Relaxed crystal structures

Ca2Ni3O8 (P4332), relaxed in r2SCAN+U+rVV10:
{"group": "P4_332", "cell": {"a": 8.313}, "sites": [["Ca", "4a", 0.125, 0.125, 0.125], ["Ca", "4b", 0.625, 0.625, 0.625], ["Ni", "12d", 0.125, 0.4052, 0.8448], ["O", "8c", 0.3691, 0.3691, 0.3691], ["O", "24e", 0.1831, 0.8485, 0.1068]]}

Ca3Ni2O6 (R-3c), relaxed in r2SCAN+U+rVV10:
{"group": "R-3c", "cell": {"a": 8.979, "c": 10.485}, "sites": [["Ca", "18e", 0.3679, 0, 0.25], ["Ni", "6a", 0, 0, 0.25], ["Ni", "6b", 0, 0, 0], ["O", "36f", 0.1797, 0.0305, 0.1079]]}

Ca5Ni2O9 (P321), relaxed in r2SCAN+U+rVV10:
{"group": "P321", "cell": {"a": 9.082, "c": 7.778}, "sites": [["Ca", "6g", 0.0342, 0.6984, 0.2598], ["Ca", "3f", 0.3211, 0, 0.5], ["Ca", "3e", 0.3658, 0, 0], ["Ca", "1a", 0, 0, 0], ["Ca", "2d", "1/3", "2/3", 0.7562], ["Ni", "2d", "1/3", "2/3", 0.1011], ["Ni", "2d", "1/3", "2/3", 0.4147], ["Ni", "2c", 0, 0, 0.3437], ["O", "6g", 0.8244, 0.5175, 0.0303], ["O", "6g", 0.1769, 0.0066, 0.2137], ["O", "6g", 0.1597, 0.5199, 0.2565], ["O", "6g", 0.6954, 0.181, 0.4562], ["O", "3f", 0.8461, 0, 0.5]]}

Ca2Ni3O8 (R-3m), relaxed in r2SCAN+U+rVV10:
{"group": "R-3m", "cell": {"a": 5.702, "c": 15.318}, "sites": [["Ca", "6c", 0, 0, 0.1493], ["Ni", "9e", 0.5, 0, 0], ["O", "6c", 0, 0, 0.3958], ["O", "18h", 0.8173, 0.1827, 0.0651]]}

CaNi4O8 (P63/mmc), relaxed in r2SCAN+U+rVV10:
{"group": "P6_3/mmc", "cell": {"a": 5.643, "c": 11.101}, "sites": [["Ca", "2d", "1/3", "2/3", 0.75], ["Ni", "2a", 0, 0, 0], ["Ni", "6g", 0.5, 0, 0], ["O", "4f", "1/3", "2/3", 0.0858], ["O", "12k", 0.8226, 0.6452, 0.0897]]}

CaNiO3 (R-3), relaxed in r2SCAN+U+rVV10:
{"group": "R-3", "cell": {"a": 5.086, "c": 14.822}, "sites": [["Ca", "6c", 0, 0, 0.3662], ["Ni", "6c", 0, 0, 0.1634], ["O", "18f", 0.3228, 0.0514, 0.2369]]}

CaNi4O8 (P63/mmc), relaxed in r2SCAN+U+rVV10:
{"group": "P6_3/mmc", "cell": {"a": 5.645, "c": 22.195}, "sites": [["Ca", "2a", 0, 0, 0], ["Ca", "2d", "1/3", "2/3", 0.75], ["Ni", "4f", "1/3", "2/3", 0.125], ["Ni", "12k", 0.8333, 0.6666, 0.1249], ["O", "4e", 0, 0, 0.1679], ["O", "4f", "1/3", "2/3", 0.582], ["O", "12k", 0.1561, 0.3122, 0.0801], ["O", "12k", 0.5108, 0.0216, 0.1698]]}

CaNi3O6 (P63/m), relaxed in r2SCAN+U:
{"group": "P6_3/m", "cell": {"a": 4.91, "c": 11.192}, "sites": [["Ca", "2c", "1/3", "2/3", 0.25], ["Ni", "2b", 0, 0, 0], ["Ni", "4f", "1/3", "2/3", 0.9947], ["O", "12i", 0.352, -0.0096, 0.09]]}

CaNi3O6 (P6322), relaxed in r2SCAN+U:
{"group": "P6_322", "cell": {"a": 4.896, "c": 11.225}, "sites": [["Ca", "2a", 0, 0, 0], ["Ni", "2b", 0, 0, 0.25], ["Ni", "2c", "1/3", "2/3", 0.25], ["Ni", "2d", "1/3", "2/3", 0.75], ["O", "12i", 0.6914, 0.6682, 0.3404]]}

CaNi3O6 (R-3), relaxed in r2SCAN+U:
{"group": "R-3", "cell": {"a": 4.911, "c": 16.787}, "sites": [["Ca", "3a", 0, 0, 0], ["Ni", "3b", 0, 0, 0.5], ["Ni", "6c", 0, 0, 0.1701], ["O", "18f", 0.6948, 0.6759, 0.1066]]}

CaNi3O6 (P63/m), relaxed in r2SCAN+U+rVV10:
{"group": "P6_3/m", "cell": {"a": 4.895, "c": 11.144}, "sites": [["Ca", "2c", "1/3", "2/3", 0.25], ["Ni", "2b", 0, 0, 0], ["Ni", "4f", "1/3", "2/3", 0.9948], ["O", "12i", 0.3521, -0.009, 0.0905]]}
